Relaxed crystal structures

Sb2SiSe7 (P31m), relaxed in r2SCAN+rVV10:
{"group": "P31m", "cell": {"a": 6.983, "c": 6.415}, "sites": [["Sb", "2b", "1/3", "2/3", 0], ["Si", "1a", 0, 0, 0.1392], ["Se", "1a", 0, 0, 0.7598], ["Se", "3c", 0.304, 0, 0.2574], ["Se", "3c", 0.6275, 0, 0.7293]]}

Sb2SiSe7 (P1), relaxed in r2SCAN+rVV10:
{"group": "P1", "cell": {"a": 6.76, "b": 7.251, "c": 6.261, "alpha": 87.21, "beta": 90.57, "gamma": 115.14}, "sites": [["Sb", "1a", 0.345, 0.69, 0.03], ["Sb", "1a", 0.6788, 0.3579, 0.9284], ["Si", "1a", -0.0254, 0.0051, 0.0834], ["Se", "1a", 0.917, 0.9706, 0.7179], ["Se", "1a", 0.3077, 0.07, 0.2106], ["Se", "1a", -0.0854, 0.2719, 0.2096], ["Se", "1a", 0.7209, 0.7023, 0.2309], ["Se", "1a", 0.5829, 0.9949, 0.729], ["Se", "1a", 0.3223, 0.4668, 0.7044], ["Se", "1a", 0.0474, 0.5957, 0.6717]]}

Sb2SiSe7 (P21), relaxed in r2SCAN+rVV10:
{"group": "P2_1", "cell": {"a": 6.976, "b": 8.159, "c": 40.511, "beta": 95.08}, "sites": [["Se", "2a", 0.1815, 0.179, 0.0345], ["Se", "2a", 0.1889, 0.6779, 0.0347], ["Se", "2a", 0.6851, 0.4267, 0.0346], ["Se", "2a", 0.6869, 0.9292, 0.0347], ["Sb", "2a", 0.5436, 0.1781, 0.0728], ["Sb", "2a", 0.5355, 0.6768, 0.0728], ["Sb", "2a", 0.0396, 0.4242, 0.0725], ["Sb", "2a", 0.0376, 0.9299, 0.0729], ["Se", "2a", 0.8954, 0.1778, 0.1179], ["Se", "2a", 0.9007, 0.6801, 0.1204], ["Se", "2a", 0.3986, 0.4295, 0.1187], ["Se", "2a", 0.4006, 0.9256, 0.1194], ["Sb", "2a", 0.2594, 0.1766, 0.1663], ["Sb", "2a", 0.2574, 0.6767, 0.1642], ["Sb", "2a", 0.7553, 0.4277, 0.1664], ["Sb", "2a", 0.7576, 0.9239, 0.1655], ["Se", "2a", 0.6027, 0.1804, 0.2043], ["Se", "2a", 0.6192, 0.6783, 0.2037], ["Se", "2a", 0.1096, 0.4254, 0.2031], ["Se", "2a", 0.1162, 0.927, 0.203], ["Si", "2a", 0.1394, -0.0004, 0.3124], ["Si", "2a", 0.1724, 0.4992, 0.3122], ["Se", "2a", 0.2392, 0.1509, 0.3581], ["Se", "2a", 0.0053, 0.1493, 0.2679], ["Se", "2a", 0.4201, 0.3226, 0.3253], ["Se", "2a", 0.8846, 0.373, 0.2964], ["Se", "2a", 0.1116, 0.6478, 0.3579], ["Se", "2a", 0.2708, 0.651, 0.2688], ["Se", "2a", 0.9034, 0.8224, 0.3246], ["Se", "2a", 0.415, 0.8729, 0.2987], ["Si", "2a", 0.7095, -0.007, 0.4378], ["Si", "2a", 0.7269, 0.4932, 0.4378], ["Se", "2a", 0.865, 0.6413, 0.4821], ["Se", "2a", 0.6145, 0.6413, 0.3921], ["Se", "2a", 0.989, 0.8494, 0.4498], ["Se", "2a", 0.453, 0.8248, 0.4253], ["Se", "2a", 0.6168, 0.1416, 0.4821], ["Se", "2a", 0.7761, 0.1409, 0.3921], ["Se", "2a", 0.4596, 0.3494, 0.4497], ["Se", "2a", 0.9707, 0.3247, 0.4254]]}

Sb2SiSe7 (P1), relaxed in r2SCAN+rVV10:
{"group": "P1", "cell": {"a": 6.909, "b": 16.184, "c": 20.61, "alpha": 87.21, "beta": 87.13, "gamma": 90.56}, "sites": [["Sb", "1a", 0.4167, 0.145, 0.9097], ["Sb", "1a", 0.4112, 0.3968, 0.9105], ["Sb", "1a", 0.4147, 0.6479, 0.9082], ["Sb", "1a", 0.4269, 0.8976, 0.9101], ["Sb", "1a", 0.9234, 0.021, 0.9103], ["Sb", "1a", 0.9164, 0.2697, 0.9098], ["Sb", "1a", 0.908, 0.5218, 0.9094], ["Sb", "1a", 0.9251, 0.7727, 0.908], ["Sb", "1a", 0.7169, 0.1385, 0.0947], ["Sb", "1a", 0.7077, 0.3858, 0.0929], ["Sb", "1a", 0.7174, 0.6354, 0.0936], ["Sb", "1a", 0.7236, 0.8866, 0.0933], ["Sb", "1a", 0.2191, 0.0119, 0.096], ["Sb", "1a", 0.21, 0.2635, 0.0932], ["Sb", "1a", 0.2133, 0.5112, 0.0948], ["Sb", "1a", 0.2227, 0.7588, 0.0912], ["Se", "1a", 0.7594, 0.1523, 0.835], ["Se", "1a", 0.7547, 0.4014, 0.8356], ["Se", "1a", 0.7555, 0.6463, 0.8333], ["Se", "1a", 0.7778, 0.9036, 0.8333], ["Se", "1a", 0.2722, 0.0304, 0.8341], ["Se", "1a", 0.2554, 0.2772, 0.8343], ["Se", "1a", 0.2561, 0.5218, 0.836], ["Se", "1a", 0.2664, 0.7717, 0.8313], ["Se", "1a", 0.0661, 0.1426, 0.0022], ["Se", "1a", 0.0621, 0.3905, 0.0058], ["Se", "1a", 0.0646, 0.6424, 0.0019], ["Se", "1a", 0.0738, 0.8905, -0.0037], ["Se", "1a", 0.5694, 0.0148, -0.0029], ["Se", "1a", 0.5649, 0.2661, 0.0072], ["Se", "1a", 0.5635, 0.5147, 0.0037], ["Se", "1a", 0.5696, 0.7672, -0.002], ["Se", "1a", 0.372, 0.1293, 0.1693], ["Se", "1a", 0.3597, 0.3834, 0.17], ["Se", "1a", 0.3706, 0.6347, 0.1699], ["Se", "1a", 0.3818, 0.8823, 0.1666], ["Se", "1a", 0.8799, 0.0027, 0.1704], ["Se", "1a", 0.861, 0.2535, 0.17], ["Se", "1a", 0.8686, 0.5099, 0.169], ["Se", "1a", 0.8765, 0.7577, 0.1661], ["Si", "1a", 0.338, 0.1325, 0.3667], ["Si", "1a", 0.6618, 0.6294, 0.4183], ["Si", "1a", 0.1616, 0.3246, 0.3981], ["Si", "1a", 0.8434, 0.8236, 0.3865], ["Si", "1a", 0.1613, 0.9771, 0.4196], ["Si", "1a", 0.8401, 0.4817, 0.3656], ["Si", "1a", 0.6658, 0.2848, 0.3964], ["Si", "1a", 0.3432, 0.7864, 0.3863], ["Se", "1a", 0.6652, 0.1564, 0.3555], ["Se", "1a", 0.3366, 0.6533, 0.4284], ["Se", "1a", 0.2811, 0.013, 0.3163], ["Se", "1a", 0.7106, 0.503, 0.468], ["Se", "1a", 0.2171, 0.0965, 0.47], ["Se", "1a", 0.7836, 0.6069, 0.3152], ["Se", "1a", 0.178, 0.2384, 0.3142], ["Se", "1a", 0.8261, 0.7281, 0.4711], ["Se", "1a", 0.4065, 0.3038, 0.4672], ["Se", "1a", 0.6039, 0.8122, 0.3148], ["Se", "1a", 0.9014, 0.2974, 0.4697], ["Se", "1a", 0.1033, 0.8068, 0.315], ["Se", "1a", 0.6845, 0.3809, 0.3121], ["Se", "1a", 0.3226, 0.8709, 0.471], ["Se", "1a", 0.1666, 0.4586, 0.3574], ["Se", "1a", 0.8349, 0.9517, 0.428], ["Se", "1a", 0.1967, 0.0279, 0.6697], ["Se", "1a", 0.5288, 0.0095, 0.6399], ["Se", "1a", 0.6334, 0.1302, 0.5785], ["Se", "1a", 0.6534, 0.2361, 0.6514], ["Se", "1a", -0.0401, 0.2351, 0.6986], ["Se", "1a", 0.1975, 0.2737, 0.6168], ["Se", "1a", 0.2627, 0.4171, 0.6165], ["Se", "1a", 0.486, 0.4337, 0.6981], ["Se", "1a", 0.8005, 0.4452, 0.6476], ["Se", "1a", 0.8642, 0.586, 0.6191], ["Se", "1a", 0.0579, 0.6297, 0.7025], ["Se", "1a", 0.3804, 0.6302, 0.6569], ["Se", "1a", 0.446, 0.7679, 0.6182], ["Se", "1a", 0.6432, 0.8167, 0.6991], ["Se", "1a", 0.962, 0.8217, 0.651], ["Se", "1a", 0.0063, 0.9563, 0.5994]]}

Sb2SiSe7 (P-1), relaxed in r2SCAN+rVV10:
{"group": "P-1", "cell": {"a": 8.388, "b": 7.571, "c": 10.137, "alpha": 85.63, "beta": 101.71, "gamma": 90.99}, "sites": [["Sb", "2i", 0.239, 0.878, 0.9848], ["Sb", "2i", 0.2228, 0.3768, -0.0135], ["Si", "2i", 0.5767, 0.848, 0.2884], ["Se", "2i", 0.9405, 0.8618, 0.1584], ["Se", "2i", 0.9399, 0.3606, 0.1595], ["Se", "2i", 0.5391, 0.1177, 0.17], ["Se", "2i", 0.5437, 0.605, 0.1658], ["Se", "2i", 0.8257, 0.8571, 0.438], ["Se", "2i", 0.3503, 0.8076, 0.3825], ["Se", "2i", 0.737, 0.8914, 0.6396]]}

SiSe4 (Iba2), relaxed in r2SCAN+rVV10:
{"group": "Iba2", "cell": {"a": 7.158, "b": 9.639, "c": 8.446}, "sites": [["Si", "4a", 0, 0, 0], ["Se", "8c", 0.1083, 0.1839, 0.1477], ["Se", "8c", 0.2535, 0.0478, 0.3448]]}

Sb2SiSe7 (P21), relaxed in r2SCAN+rVV10:
{"group": "P2_1", "cell": {"a": 7.339, "b": 10.655, "c": 8.142, "beta": 113.6}, "sites": [["Sb", "2a", 0.0247, 0, 0.0843], ["Sb", "2a", 0.4162, 0.6897, 0.7056], ["Si", "2a", 0.1192, 0.3005, 0.3111], ["Se", "2a", 0.0059, 0.8859, 0.4983], ["Se", "2a", 0.1002, 0.6935, 0.4011], ["Se", "2a", 0.1376, 0.7238, 0.939], ["Se", "2a", 0.2718, 0.4627, 0.2366], ["Se", "2a", 0.2859, 0.0491, 0.9471], ["Se", "2a", 0.3287, 0.14, 0.4462], ["Se", "2a", 0.4337, 0.4583, 0.8123]]}

Sb2SiSe7 (P21), relaxed in r2SCAN:
{"group": "P2_1", "cell": {"a": 7.493, "b": 10.941, "c": 8.294, "beta": 113.79}, "sites": [["Sb", "2a", 0.0247, 0, 0.0838], ["Sb", "2a", 0.4175, 0.6879, 0.7083], ["Si", "2a", 0.1176, 0.2965, 0.3041], ["Se", "2a", 0.0051, 0.8762, 0.5061], ["Se", "2a", 0.102, 0.6896, 0.4151], ["Se", "2a", 0.1319, 0.7187, 0.9411], ["Se", "2a", 0.2608, 0.4591, 0.2332], ["Se", "2a", 0.2817, 0.0414, 0.9499], ["Se", "2a", 0.3307, 0.1431, 0.4387], ["Se", "2a", 0.4397, 0.4623, 0.8118]]}
